Relaxed structures from a DFT study of imidazole adsorbed on Mo(110), with half a layer of O in threefold hollows (2×1)

They can include metastable forms and reference structures, such as a clean host or a free molecule. Learned potentials proposed many of the starting structures, and made any amorphous part.

A slab (C3H4Mo64N2O8), relaxed in r2SCAN+rVV10 with the first 32 atoms held:
81
Lattice="10.8912 0 0 -3.6304 10.2683 0 0 0 29" pbc="T T F"
Mo 0.908 1.284 5
Mo 3.63 1.284 5
Mo 6.353 1.284 5
Mo 9.076 1.284 5
Mo 0 3.851 5
Mo 2.723 3.851 5
Mo 5.446 3.851 5
Mo 8.168 3.851 5
Mo -0.908 6.418 5
Mo 1.815 6.418 5
Mo 4.538 6.418 5
Mo 7.261 6.418 5
Mo -1.815 8.985 5
Mo 0.908 8.985 5
Mo 3.63 8.985 5
Mo 6.353 8.985 5
Mo 0 0 7.223
Mo 2.723 0 7.223
Mo 5.446 0 7.223
Mo 8.168 0 7.223
Mo -0.908 2.567 7.223
Mo 1.815 2.567 7.223
Mo 4.538 2.567 7.223
Mo 7.261 2.567 7.223
Mo -1.815 5.134 7.223
Mo 0.908 5.134 7.223
Mo 3.63 5.134 7.223
Mo 6.353 5.134 7.223
Mo -2.723 7.701 7.223
Mo 0 7.701 7.223
Mo 2.723 7.701 7.223
Mo 5.446 7.701 7.223
Mo 3.61 1.301 9.419
Mo 9.06 1.304 9.427
Mo 2.709 3.865 9.425
Mo 8.144 3.858 9.425
Mo 1.789 6.442 9.442
Mo 7.241 6.431 9.427
Mo 6.338 8.996 9.431
Mo 0.901 1.291 9.48
Mo 6.345 1.29 9.476
Mo -0.001 3.857 9.476
Mo 5.44 3.86 9.485
Mo -0.926 6.418 9.472
Mo 4.524 6.437 9.493
Mo -1.809 8.982 9.489
Mo 0.889 8.986 9.453
Mo 3.635 8.994 9.489
Mo 5.342 0.129 11.593
Mo 10.787 0.083 11.623
Mo 4.436 2.647 11.636
Mo 9.877 2.644 11.631
Mo 3.53 5.218 11.622
Mo 8.968 5.227 11.612
Mo 8.076 7.787 11.637
Mo 1.842 2.538 11.691
Mo 7.287 2.545 11.695
Mo 0.899 5.086 11.661
Mo 6.369 5.105 11.699
Mo 2.629 7.749 11.682
Mo 5.475 7.671 11.701
Mo -0.899 10.24 11.686
Mo 4.559 10.229 11.693
Mo 0.056 7.695 11.801
O 1.313 0.918 12.811
O 6.781 0.918 12.813
O 0.411 3.469 12.812
O 5.845 3.475 12.825
O -0.525 5.971 12.832
O 4.947 6.041 12.834
O -1.437 8.638 12.844
O 4.076 8.618 12.845
N 1.245 7.887 13.761
H 1.922 5.884 14.178
H 0.955 9.979 14.201
C 1.921 6.934 14.415
C 1.423 9.051 14.493
N 2.532 7.46 15.488
C 2.236 8.801 15.552
H 3.159 6.956 16.094
H 2.633 9.446 16.314

A slab (C3H4Mo64N2O8), relaxed in r2SCAN+rVV10 with the first 32 atoms held:
81
Lattice="10.8912 0 0 -3.6304 10.2683 0 0 0 29" pbc="T T F"
Mo 0.908 1.284 5
Mo 3.63 1.284 5
Mo 6.353 1.284 5
Mo 9.076 1.284 5
Mo 0 3.851 5
Mo 2.723 3.851 5
Mo 5.446 3.851 5
Mo 8.168 3.851 5
Mo -0.908 6.418 5
Mo 1.815 6.418 5
Mo 4.538 6.418 5
Mo 7.261 6.418 5
Mo -1.815 8.985 5
Mo 0.908 8.985 5
Mo 3.63 8.985 5
Mo 6.353 8.985 5
Mo 0 0 7.223
Mo 2.723 0 7.223
Mo 5.446 0 7.223
Mo 8.168 0 7.223
Mo -0.908 2.567 7.223
Mo 1.815 2.567 7.223
Mo 4.538 2.567 7.223
Mo 7.261 2.567 7.223
Mo -1.815 5.134 7.223
Mo 0.908 5.134 7.223
Mo 3.63 5.134 7.223
Mo 6.353 5.134 7.223
Mo -2.723 7.701 7.223
Mo 0 7.701 7.223
Mo 2.723 7.701 7.223
Mo 5.446 7.701 7.223
Mo 3.614 1.294 9.428
Mo 9.053 1.299 9.427
Mo 2.712 3.872 9.441
Mo 8.147 3.866 9.428
Mo 7.244 6.433 9.423
Mo 0.884 9 9.421
Mo 6.337 9.011 9.424
Mo 0.903 1.291 9.477
Mo 6.343 1.29 9.486
Mo -0.007 3.858 9.482
Mo 5.425 3.875 9.492
Mo -0.909 6.423 9.481
Mo 1.818 6.417 9.451
Mo 4.541 6.43 9.487
Mo -1.822 8.992 9.483
Mo 3.623 8.996 9.475
Mo 5.334 0.067 11.639
Mo 10.774 0.083 11.629
Mo 9.854 2.635 11.625
Mo 4.412 2.661 11.621
Mo 8.947 5.221 11.626
Mo 2.609 7.804 11.588
Mo 8.066 7.779 11.623
Mo 1.802 2.516 11.663
Mo 7.261 2.534 11.698
Mo 0.905 5.098 11.685
Mo 6.363 5.11 11.689
Mo 0.016 7.667 11.692
Mo 5.464 7.671 11.674
Mo -0.888 10.233 11.698
Mo 4.549 10.243 11.695
Mo 3.506 5.132 11.812
O 1.308 0.903 12.821
O 6.729 0.906 12.822
O 0.374 3.452 12.807
O 5.845 3.478 12.825
O -0.502 6.036 12.814
O -1.419 8.61 12.816
O 4.039 8.608 12.808
O 5.039 6.102 12.853
N 2.801 5.139 13.965
H 2.245 3.114 14.423
H 3.206 7.208 14.415
C 2.41 4.131 14.734
C 2.863 6.255 14.783
N 2.21 4.56 15.99
C 2.487 5.907 16.042
H 1.887 3.985 16.749
H 2.397 6.48 16.948

A slab (C3H4Mo64N2O8), relaxed in r2SCAN+rVV10 with the first 32 atoms held:
81
Lattice="10.8912 0 0 -3.6304 10.2683 0 0 0 29" pbc="T T F"
Mo 0.908 1.284 5
Mo 3.63 1.284 5
Mo 6.353 1.284 5
Mo 9.076 1.284 5
Mo 0 3.851 5
Mo 2.723 3.851 5
Mo 5.446 3.851 5
Mo 8.168 3.851 5
Mo -0.908 6.418 5
Mo 1.815 6.418 5
Mo 4.538 6.418 5
Mo 7.261 6.418 5
Mo -1.815 8.985 5
Mo 0.908 8.985 5
Mo 3.63 8.985 5
Mo 6.353 8.985 5
Mo 0 0 7.223
Mo 2.723 0 7.223
Mo 5.446 0 7.223
Mo 8.168 0 7.223
Mo -0.908 2.567 7.223
Mo 1.815 2.567 7.223
Mo 4.538 2.567 7.223
Mo 7.261 2.567 7.223
Mo -1.815 5.134 7.223
Mo 0.908 5.134 7.223
Mo 3.63 5.134 7.223
Mo 6.353 5.134 7.223
Mo -2.723 7.701 7.223
Mo 0 7.701 7.223
Mo 2.723 7.701 7.223
Mo 5.446 7.701 7.223
Mo 3.614 1.304 9.425
Mo 9.057 1.307 9.415
Mo 8.149 3.866 9.408
Mo 7.245 6.429 9.418
Mo 0.901 8.999 9.434
Mo 6.337 9.004 9.42
Mo 0.903 1.286 9.477
Mo 6.35 1.301 9.473
Mo -0.017 3.845 9.459
Mo 2.697 3.869 9.458
Mo 5.427 3.868 9.495
Mo -0.904 6.417 9.477
Mo 1.811 6.426 9.478
Mo 4.516 6.441 9.516
Mo -1.824 8.995 9.471
Mo 3.64 9.012 9.458
Mo 5.322 0.096 11.635
Mo 10.781 0.072 11.625
Mo 4.434 2.644 11.648
Mo 9.871 2.666 11.598
Mo 8.983 5.215 11.613
Mo 8.042 7.788 11.611
Mo 1.81 2.519 11.684
Mo 7.274 2.524 11.683
Mo 6.389 5.093 11.68
Mo 3.557 5.17 11.733
Mo -0.048 7.664 11.678
Mo 5.459 7.665 11.685
Mo -0.905 10.242 11.683
Mo 4.548 10.229 11.662
Mo 0.916 5.101 11.754
Mo 2.587 7.785 11.751
O 1.292 0.898 12.81
O 6.778 0.915 12.811
O 0.371 3.392 12.834
O 5.85 3.463 12.818
O -0.556 6.045 12.834
O -1.435 8.622 12.809
H 1.441 8.78 12.797
O 5.078 6.024 12.86
O 4.191 8.674 12.877
N 2.121 5.368 13.535
C 2.607 6.636 13.539
C 2.337 4.793 14.778
N 3.116 6.853 14.772
H 2.009 3.795 15.009
H 3.646 7.682 14.993
C 2.966 5.724 15.546
H 3.308 5.677 16.565

A slab (C3H4Mo64N2O8), relaxed in r2SCAN+rVV10 with the first 32 atoms held:
81
Lattice="10.8912 0 0 -3.6304 10.2683 0 0 0 29" pbc="T T F"
Mo 0.908 1.284 5
Mo 3.63 1.284 5
Mo 6.353 1.284 5
Mo 9.076 1.284 5
Mo 0 3.851 5
Mo 2.723 3.851 5
Mo 5.446 3.851 5
Mo 8.168 3.851 5
Mo -0.908 6.418 5
Mo 1.815 6.418 5
Mo 4.538 6.418 5
Mo 7.261 6.418 5
Mo -1.815 8.985 5
Mo 0.908 8.985 5
Mo 3.63 8.985 5
Mo 6.353 8.985 5
Mo 0 0 7.223
Mo 2.723 0 7.223
Mo 5.446 0 7.223
Mo 8.168 0 7.223
Mo -0.908 2.567 7.223
Mo 1.815 2.567 7.223
Mo 4.538 2.567 7.223
Mo 7.261 2.567 7.223
Mo -1.815 5.134 7.223
Mo 0.908 5.134 7.223
Mo 3.63 5.134 7.223
Mo 6.353 5.134 7.223
Mo -2.723 7.701 7.223
Mo 0 7.701 7.223
Mo 2.723 7.701 7.223
Mo 5.446 7.701 7.223
Mo 3.607 1.291 9.425
Mo 9.062 1.298 9.426
Mo 2.704 3.864 9.427
Mo 8.143 3.875 9.445
Mo 1.8 6.429 9.431
Mo 0.891 9.005 9.428
Mo 6.331 9.003 9.417
Mo 0.902 1.293 9.485
Mo 6.352 1.289 9.476
Mo -0.015 3.87 9.494
Mo 5.429 3.851 9.473
Mo -0.905 6.425 9.493
Mo 4.544 6.415 9.489
Mo 7.243 6.418 9.451
Mo -1.821 8.994 9.47
Mo 3.624 8.992 9.481
Mo 5.338 0.078 11.633
Mo 10.789 0.079 11.637
Mo 4.428 2.656 11.611
Mo 9.882 2.651 11.625
Mo 3.54 5.222 11.634
Mo 2.621 7.784 11.624
Mo 8.067 7.834 11.574
Mo 1.831 2.536 11.697
Mo 7.256 2.52 11.663
Mo 0.939 5.107 11.702
Mo 8.988 5.184 11.692
Mo 0.021 7.664 11.695
Mo 5.461 7.673 11.689
Mo -0.883 10.245 11.696
Mo 4.564 10.238 11.69
Mo 6.416 5.129 11.8
O 1.306 0.909 12.825
O 6.766 0.904 12.813
O 5.822 3.407 12.824
O 0.41 3.478 12.826
O 4.92 6.068 12.842
O -1.391 8.612 12.82
O 4.038 8.619 12.814
O -0.46 6.053 12.853
N 7.61 5.247 13.798
H 7.697 7.371 14.148
H 7.882 3.169 14.321
C 7.923 6.362 14.458
C 8.059 4.196 14.588
N 8.563 6.065 15.594
C 8.668 4.696 15.696
H -1.939 6.745 16.225
H 9.159 4.214 16.522

A slab (C3H4Mo64N2O8), relaxed in r2SCAN+rVV10 with the first 32 atoms held:
81
Lattice="10.8912 0 0 -3.6304 10.2683 0 0 0 29" pbc="T T F"
Mo 0.908 1.284 5
Mo 3.63 1.284 5
Mo 6.353 1.284 5
Mo 9.076 1.284 5
Mo 0 3.851 5
Mo 2.723 3.851 5
Mo 5.446 3.851 5
Mo 8.168 3.851 5
Mo -0.908 6.418 5
Mo 1.815 6.418 5
Mo 4.538 6.418 5
Mo 7.261 6.418 5
Mo -1.815 8.985 5
Mo 0.908 8.985 5
Mo 3.63 8.985 5
Mo 6.353 8.985 5
Mo 0 0 7.223
Mo 2.723 0 7.223
Mo 5.446 0 7.223
Mo 8.168 0 7.223
Mo -0.908 2.567 7.223
Mo 1.815 2.567 7.223
Mo 4.538 2.567 7.223
Mo 7.261 2.567 7.223
Mo -1.815 5.134 7.223
Mo 0.908 5.134 7.223
Mo 3.63 5.134 7.223
Mo 6.353 5.134 7.223
Mo -2.723 7.701 7.223
Mo 0 7.701 7.223
Mo 2.723 7.701 7.223
Mo 5.446 7.701 7.223
Mo 3.609 1.296 9.424
Mo 9.057 1.297 9.434
Mo 2.703 3.864 9.425
Mo 8.155 3.869 9.446
Mo 1.797 6.433 9.423
Mo 7.254 6.426 9.44
Mo 0.89 9.008 9.421
Mo 6.332 9.001 9.425
Mo 0.897 1.292 9.488
Mo 6.354 1.293 9.483
Mo -0.016 3.867 9.493
Mo 5.445 3.858 9.481
Mo -0.908 6.425 9.486
Mo 4.533 6.424 9.481
Mo -1.822 8.994 9.479
Mo 3.624 8.993 9.483
Mo 5.328 0.078 11.626
Mo 10.781 0.071 11.64
Mo 4.41 2.629 11.613
Mo 9.873 2.643 11.629
Mo 3.507 5.226 11.626
Mo 2.622 7.78 11.622
Mo 8.055 7.792 11.609
Mo 1.835 2.529 11.696
Mo 7.27 2.533 11.703
Mo 0.932 5.107 11.684
Mo 6.351 5.103 11.684
Mo 8.942 5.179 11.735
Mo 0.019 7.676 11.675
Mo 5.462 7.673 11.69
Mo -0.896 10.234 11.697
Mo 4.554 10.237 11.7
O 1.293 0.907 12.818
O 6.737 0.904 12.808
O 0.424 3.477 12.815
O 5.805 3.472 12.792
O 4.943 6.048 12.831
O -0.422 6.092 12.827
O -1.417 8.602 12.812
O 4.029 8.612 12.816
H -0.95 4.316 14.359
H 8.441 6.632 14.385
C 8.88 4.428 14.504
C 8.134 5.602 14.462
N 8.102 3.381 14.932
N 6.889 5.236 14.929
H 6.056 5.807 14.891
C 6.92 3.902 15.17
H 6.048 3.356 15.492

A slab (C3H4Mo64N2O8), relaxed in r2SCAN+rVV10 with the first 32 atoms held:
81
Lattice="10.8912 0 0 -3.6304 10.2683 0 0 0 29" pbc="T T F"
Mo 0.908 1.284 5
Mo 3.63 1.284 5
Mo 6.353 1.284 5
Mo 9.076 1.284 5
Mo 0 3.851 5
Mo 2.723 3.851 5
Mo 5.446 3.851 5
Mo 8.168 3.851 5
Mo -0.908 6.418 5
Mo 1.815 6.418 5
Mo 4.538 6.418 5
Mo 7.261 6.418 5
Mo -1.815 8.985 5
Mo 0.908 8.985 5
Mo 3.63 8.985 5
Mo 6.353 8.985 5
Mo 0 0 7.223
Mo 2.723 0 7.223
Mo 5.446 0 7.223
Mo 8.168 0 7.223
Mo -0.908 2.567 7.223
Mo 1.815 2.567 7.223
Mo 4.538 2.567 7.223
Mo 7.261 2.567 7.223
Mo -1.815 5.134 7.223
Mo 0.908 5.134 7.223
Mo 3.63 5.134 7.223
Mo 6.353 5.134 7.223
Mo -2.723 7.701 7.223
Mo 0 7.701 7.223
Mo 2.723 7.701 7.223
Mo 5.446 7.701 7.223
Mo 3.614 1.296 9.429
Mo 9.053 1.299 9.427
Mo 2.712 3.871 9.442
Mo 8.148 3.865 9.428
Mo 7.244 6.433 9.422
Mo 0.884 9.001 9.419
Mo 6.337 9.011 9.424
Mo 0.903 1.291 9.478
Mo 6.343 1.29 9.487
Mo -0.006 3.858 9.482
Mo 5.425 3.875 9.493
Mo -0.91 6.423 9.479
Mo 1.818 6.417 9.45
Mo 4.541 6.429 9.487
Mo -1.822 8.992 9.483
Mo 3.624 8.997 9.474
Mo 5.335 0.067 11.639
Mo 10.773 0.083 11.628
Mo 9.855 2.635 11.625
Mo 4.412 2.663 11.625
Mo 8.949 5.223 11.626
Mo 2.608 7.809 11.582
Mo 8.068 7.78 11.623
Mo 1.804 2.518 11.669
Mo 7.263 2.533 11.699
Mo 0.906 5.098 11.686
Mo 6.365 5.11 11.688
Mo 0.017 7.669 11.689
Mo 5.464 7.673 11.673
Mo -0.888 10.234 11.697
Mo 4.548 10.242 11.696
Mo 3.505 5.128 11.812
O 1.305 0.902 12.819
O 6.729 0.906 12.824
O 0.373 3.456 12.803
O 5.849 3.48 12.825
O -0.5 6.039 12.813
O -1.419 8.61 12.816
O 4.039 8.603 12.814
O 5.043 6.102 12.851
N 2.799 5.157 13.97
H 3.271 7.214 14.375
H 2.212 3.144 14.476
C 2.919 6.252 14.714
C 2.395 4.146 14.821
N 2.595 5.977 15.988
C 2.264 4.645 16.08
H 2.597 6.646 16.738
H 1.968 4.184 17.005

A slab (C3H4Mo64N2O8), relaxed in r2SCAN+rVV10 with the first 32 atoms held:
81
Lattice="10.8912 0 0 -3.6304 10.2683 0 0 0 29" pbc="T T F"
Mo 0.908 1.284 5
Mo 3.63 1.284 5
Mo 6.353 1.284 5
Mo 9.076 1.284 5
Mo 0 3.851 5
Mo 2.723 3.851 5
Mo 5.446 3.851 5
Mo 8.168 3.851 5
Mo -0.908 6.418 5
Mo 1.815 6.418 5
Mo 4.538 6.418 5
Mo 7.261 6.418 5
Mo -1.815 8.985 5
Mo 0.908 8.985 5
Mo 3.63 8.985 5
Mo 6.353 8.985 5
Mo 0 0 7.223
Mo 2.723 0 7.223
Mo 5.446 0 7.223
Mo 8.168 0 7.223
Mo -0.908 2.567 7.223
Mo 1.815 2.567 7.223
Mo 4.538 2.567 7.223
Mo 7.261 2.567 7.223
Mo -1.815 5.134 7.223
Mo 0.908 5.134 7.223
Mo 3.63 5.134 7.223
Mo 6.353 5.134 7.223
Mo -2.723 7.701 7.223
Mo 0 7.701 7.223
Mo 2.723 7.701 7.223
Mo 5.446 7.701 7.223
Mo 3.611 1.299 9.425
Mo 9.059 1.31 9.422
Mo 2.704 3.862 9.43
Mo 8.147 3.866 9.429
Mo 1.804 6.44 9.444
Mo 7.24 6.43 9.425
Mo 0.912 8.987 9.447
Mo 6.337 9.002 9.421
Mo 0.901 1.292 9.482
Mo 6.346 1.295 9.48
Mo -0.004 3.859 9.481
Mo 5.435 3.857 9.486
Mo -0.914 6.424 9.481
Mo 4.517 6.441 9.489
Mo -1.82 8.992 9.475
Mo 3.632 8.998 9.485
Mo 5.337 0.084 11.613
Mo 10.787 0.081 11.618
Mo 4.426 2.639 11.639
Mo 9.868 2.647 11.627
Mo 3.504 5.224 11.616
Mo 8.95 5.207 11.63
Mo 8.037 7.785 11.622
Mo 1.835 2.532 11.698
Mo 7.273 2.538 11.698
Mo 0.907 5.092 11.69
Mo 6.361 5.099 11.695
Mo -0.022 7.656 11.656
Mo 5.457 7.675 11.677
Mo -0.892 10.239 11.683
Mo 4.557 10.24 11.673
Mo 2.58 7.729 11.823
O 1.306 0.906 12.814
O 6.754 0.905 12.807
O 0.391 3.466 12.815
O 5.826 3.474 12.82
O -0.519 6.036 12.814
O 4.949 6.04 12.822
O -1.418 8.608 12.813
O 4.154 8.67 12.851
N 2.026 7.625 14.025
H 0.085 8.497 14.347
H 3.858 6.661 14.598
C 0.975 8.022 14.728
C 2.908 7.051 14.923
N 1.149 7.716 16.026
C 2.368 7.097 16.17
H 0.484 7.909 16.755
H 2.732 6.755 17.122

A slab (C3H4Mo64N2O8), relaxed in rev-vdW-DF2 with the first 32 atoms held:
81
Lattice="10.9054 0 0 -3.6351 10.2817 0 0 0 29.0377" pbc="T T F"
Mo 0.909 1.286 5.007
Mo 3.635 1.286 5.007
Mo 6.361 1.286 5.007
Mo 9.088 1.286 5.007
Mo 0 3.856 5.007
Mo 2.727 3.856 5.007
Mo 5.453 3.856 5.007
Mo 8.179 3.856 5.007
Mo -0.909 6.426 5.007
Mo 1.817 6.426 5.007
Mo 4.544 6.426 5.007
Mo 7.27 6.426 5.007
Mo -1.817 8.997 5.007
Mo 0.909 8.997 5.007
Mo 3.635 8.997 5.007
Mo 6.361 8.997 5.007
Mo 0 0 7.232
Mo 2.727 0 7.232
Mo 5.453 0 7.232
Mo 8.179 0 7.232
Mo -0.909 2.57 7.232
Mo 1.817 2.57 7.232
Mo 4.544 2.57 7.232
Mo 7.27 2.57 7.232
Mo -1.817 5.141 7.232
Mo 0.909 5.141 7.232
Mo 3.635 5.141 7.232
Mo 6.361 5.141 7.232
Mo -2.727 7.711 7.232
Mo 0 7.711 7.232
Mo 2.727 7.711 7.232
Mo 5.453 7.711 7.232
Mo 3.613 1.304 9.43
Mo 9.07 1.307 9.437
Mo 2.711 3.87 9.436
Mo 8.153 3.865 9.435
Mo 7.249 6.44 9.438
Mo 6.345 9.009 9.442
Mo 0.902 1.292 9.492
Mo 6.353 1.293 9.486
Mo -0.003 3.861 9.486
Mo 5.445 3.866 9.498
Mo -0.927 6.428 9.486
Mo 4.528 6.447 9.505
Mo 1.79 6.452 9.453
Mo -1.813 8.992 9.501
Mo 0.889 8.997 9.465
Mo 3.638 9.006 9.5
Mo 5.348 0.135 11.606
Mo 10.798 0.091 11.637
Mo 9.886 2.654 11.646
Mo 3.531 5.229 11.638
Mo 8.975 5.237 11.627
Mo 1.836 2.548 11.7
Mo 7.287 2.554 11.704
Mo 4.437 2.659 11.653
Mo 0.891 5.099 11.67
Mo 6.37 5.117 11.709
Mo 5.476 7.687 11.711
Mo 2.631 7.77 11.696
Mo 8.083 7.802 11.651
Mo 4.557 10.25 11.703
Mo -0.906 10.257 11.697
Mo 0.049 7.711 11.82
O 1.32 0.922 12.835
O 6.793 0.922 12.837
O 0.415 3.476 12.837
O 5.858 3.483 12.849
O -0.529 5.982 12.856
O 4.957 6.052 12.857
O 4.087 8.635 12.868
O -1.442 8.651 12.87
N 1.245 7.901 13.772
H 1.917 5.881 14.19
H 0.944 10.001 14.222
C 1.914 6.938 14.434
C 1.411 9.065 14.517
N 2.511 7.461 15.524
C 2.21 8.806 15.592
H 3.132 6.95 16.144
H 2.597 9.453 16.369

A slab (C3H4Mo64N2O8), relaxed in vdW-DF2 with the first 32 atoms held:
81
Lattice="11.1831 0 0 -3.7277 10.5435 0 0 0 29.7772" pbc="T T F"
Mo 0.932 1.318 5.134
Mo 3.727 1.318 5.134
Mo 6.523 1.318 5.134
Mo 9.319 1.318 5.134
Mo 0 3.954 5.134
Mo 2.796 3.954 5.134
Mo 5.592 3.954 5.134
Mo 8.387 3.954 5.134
Mo -0.932 6.59 5.134
Mo 1.864 6.59 5.134
Mo 4.66 6.59 5.134
Mo 7.456 6.59 5.134
Mo -1.864 9.226 5.134
Mo 0.932 9.226 5.134
Mo 3.727 9.226 5.134
Mo 6.523 9.226 5.134
Mo 0 0 7.417
Mo 2.796 0 7.417
Mo 5.592 0 7.417
Mo 8.387 0 7.417
Mo -0.932 2.636 7.417
Mo 1.864 2.636 7.417
Mo 4.66 2.636 7.417
Mo 7.456 2.636 7.417
Mo -1.864 5.272 7.417
Mo 0.932 5.272 7.417
Mo 3.727 5.272 7.417
Mo 6.523 5.272 7.417
Mo -2.796 7.907 7.417
Mo 0 7.907 7.417
Mo 2.796 7.907 7.417
Mo 5.592 7.907 7.417
Mo 0.928 1.326 9.736
Mo 3.704 1.338 9.67
Mo 6.518 1.325 9.728
Mo 9.3 1.337 9.68
Mo 0 3.959 9.731
Mo 2.78 3.97 9.678
Mo 5.588 3.963 9.74
Mo 8.362 3.962 9.675
Mo -0.946 6.593 9.73
Mo 1.831 6.615 9.694
Mo 4.65 6.606 9.745
Mo 7.433 6.604 9.678
Mo -1.852 9.22 9.748
Mo 0.907 9.228 9.706
Mo 3.732 9.232 9.745
Mo 6.508 9.239 9.686
Mo 5.471 0.14 11.903
Mo 11.059 0.096 11.937
Mo 4.538 2.719 11.948
Mo 10.126 2.72 11.946
Mo 3.607 5.365 11.937
Mo 9.191 5.367 11.921
Mo 8.283 7.993 11.95
Mo 1.903 2.604 12.004
Mo 7.496 2.605 12.011
Mo 0.944 5.225 11.976
Mo 6.552 5.233 12.009
Mo 5.647 7.872 12.019
Mo 2.706 7.975 11.966
Mo -0.906 10.508 12.003
Mo 4.7 10.502 12.013
Mo 0.098 7.91 12.153
O 1.356 0.938 13.134
O 6.958 0.927 13.138
O 0.429 3.561 13.137
O 6.005 3.56 13.144
O -0.55 6.124 13.145
O 5.082 6.2 13.148
O 4.166 8.838 13.156
O -1.49 8.864 13.164
N 1.137 8.064 14.34
H 1.479 5.994 14.836
H 1.067 10.191 14.751
C 1.518 7.033 15.105
C 1.309 9.21 15.121
N 1.937 7.478 16.318
C 1.81 8.863 16.344
H 2.301 6.896 17.057
H 2.087 9.452 17.198

A slab (C3H4Mo64N2O8), relaxed in rev-vdW-DF2 with the first 32 atoms held:
81
Lattice="10.9054 0 0 -3.6351 10.2817 0 0 0 29.0377" pbc="T T F"
Mo 0.909 1.286 5.007
Mo 3.635 1.286 5.007
Mo 6.361 1.286 5.007
Mo 9.088 1.286 5.007
Mo 0 3.856 5.007
Mo 2.727 3.856 5.007
Mo 5.453 3.856 5.007
Mo 8.179 3.856 5.007
Mo -0.909 6.426 5.007
Mo 1.817 6.426 5.007
Mo 4.544 6.426 5.007
Mo 7.27 6.426 5.007
Mo -1.817 8.997 5.007
Mo 0.909 8.997 5.007
Mo 3.635 8.997 5.007
Mo 6.361 8.997 5.007
Mo 0 0 7.232
Mo 2.727 0 7.232
Mo 5.453 0 7.232
Mo 8.179 0 7.232
Mo -0.909 2.57 7.232
Mo 1.817 2.57 7.232
Mo 4.544 2.57 7.232
Mo 7.27 2.57 7.232
Mo -1.817 5.141 7.232
Mo 0.909 5.141 7.232
Mo 3.635 5.141 7.232
Mo 6.361 5.141 7.232
Mo -2.727 7.711 7.232
Mo 0 7.711 7.232
Mo 2.727 7.711 7.232
Mo 5.453 7.711 7.232
Mo 3.617 1.307 9.436
Mo 9.067 1.31 9.424
Mo 8.158 3.872 9.419
Mo 7.252 6.438 9.429
Mo 0.902 9.011 9.446
Mo 6.343 9.017 9.431
Mo 0.903 1.287 9.489
Mo 6.355 1.302 9.485
Mo -0.017 3.852 9.471
Mo 2.698 3.876 9.469
Mo 5.431 3.873 9.508
Mo -0.906 6.423 9.487
Mo 1.813 6.435 9.491
Mo 4.52 6.45 9.526
Mo -1.826 9.006 9.484
Mo 3.643 9.022 9.468
Mo 10.789 0.082 11.638
Mo 9.879 2.673 11.613
Mo 8.99 5.231 11.627
Mo 8.05 7.805 11.626
Mo 5.325 0.104 11.65
Mo 1.804 2.528 11.695
Mo 7.276 2.532 11.692
Mo 4.435 2.653 11.666
Mo 6.392 5.105 11.689
Mo 3.562 5.182 11.746
Mo -0.054 7.679 11.692
Mo 5.458 7.681 11.695
Mo 4.544 10.248 11.67
Mo -0.914 10.261 11.695
Mo 0.909 5.115 11.771
Mo 2.595 7.796 11.765
O 1.297 0.903 12.835
O 6.79 0.92 12.835
O 5.865 3.471 12.841
O -1.437 8.636 12.834
H 1.429 8.782 12.811
O 0.368 3.401 12.857
O 5.09 6.037 12.883
O -0.558 6.055 12.862
O 4.196 8.692 12.9
N 2.123 5.376 13.551
C 2.614 6.65 13.558
C 2.322 4.802 14.803
N 3.115 6.866 14.8
H 1.988 3.797 15.034
H 3.652 7.7 15.027
C 2.949 5.736 15.578
H 3.284 5.688 16.608

A slab (C3H4Mo64N2O8), relaxed in vdW-DF2 with the first 32 atoms held:
81
Lattice="11.1831 0 0 -3.7277 10.5435 0 0 0 29.7772" pbc="T T F"
Mo 0.932 1.318 5.134
Mo 3.727 1.318 5.134
Mo 6.523 1.318 5.134
Mo 9.319 1.318 5.134
Mo 0 3.954 5.134
Mo 2.796 3.954 5.134
Mo 5.592 3.954 5.134
Mo 8.387 3.954 5.134
Mo -0.932 6.59 5.134
Mo 1.864 6.59 5.134
Mo 4.66 6.59 5.134
Mo 7.456 6.59 5.134
Mo -1.864 9.226 5.134
Mo 0.932 9.226 5.134
Mo 3.727 9.226 5.134
Mo 6.523 9.226 5.134
Mo 0 0 7.417
Mo 2.796 0 7.417
Mo 5.592 0 7.417
Mo 8.387 0 7.417
Mo -0.932 2.636 7.417
Mo 1.864 2.636 7.417
Mo 4.66 2.636 7.417
Mo 7.456 2.636 7.417
Mo -1.864 5.272 7.417
Mo 0.932 5.272 7.417
Mo 3.727 5.272 7.417
Mo 6.523 5.272 7.417
Mo -2.796 7.907 7.417
Mo 0 7.907 7.417
Mo 2.796 7.907 7.417
Mo 5.592 7.907 7.417
Mo 0.931 1.319 9.732
Mo 3.712 1.339 9.676
Mo 6.524 1.339 9.728
Mo 9.299 1.345 9.664
Mo -0.015 3.949 9.713
Mo 2.766 3.974 9.709
Mo 8.366 3.974 9.657
Mo -0.922 6.587 9.735
Mo 1.863 6.599 9.738
Mo 7.437 6.602 9.67
Mo -1.871 9.236 9.721
Mo 0.928 9.242 9.686
Mo 6.504 9.248 9.668
Mo 3.736 9.252 9.72
Mo 5.571 3.973 9.751
Mo 4.634 6.616 9.773
Mo 11.053 0.077 11.934
Mo 10.118 2.745 11.907
Mo 9.206 5.348 11.926
Mo 8.232 8.003 11.918
Mo 5.446 0.087 11.957
Mo 1.868 2.578 11.996
Mo 7.479 2.586 11.992
Mo 4.536 2.714 11.962
Mo 6.574 5.223 11.992
Mo 3.641 5.296 12.031
Mo -0.046 7.855 11.977
Mo 5.616 7.865 11.996
Mo -0.918 10.51 11.992
Mo 4.684 10.501 11.975
Mo 0.959 5.236 12.077
Mo 2.63 7.999 12.099
O 1.328 0.909 13.13
O 6.969 0.941 13.132
O 6.007 3.545 13.138
O -1.467 8.84 13.121
O 0.38 3.474 13.153
O -0.582 6.195 13.152
O 5.209 6.179 13.174
O 4.329 8.911 13.206
H 1.582 9.09 13.184
N 2.186 5.55 13.928
C 2.658 6.837 13.944
C 2.381 4.979 15.195
N 3.143 7.063 15.197
H 2.061 3.978 15.424
H 3.649 7.904 15.442
C 2.984 5.92 15.981
H 3.301 5.882 17.008
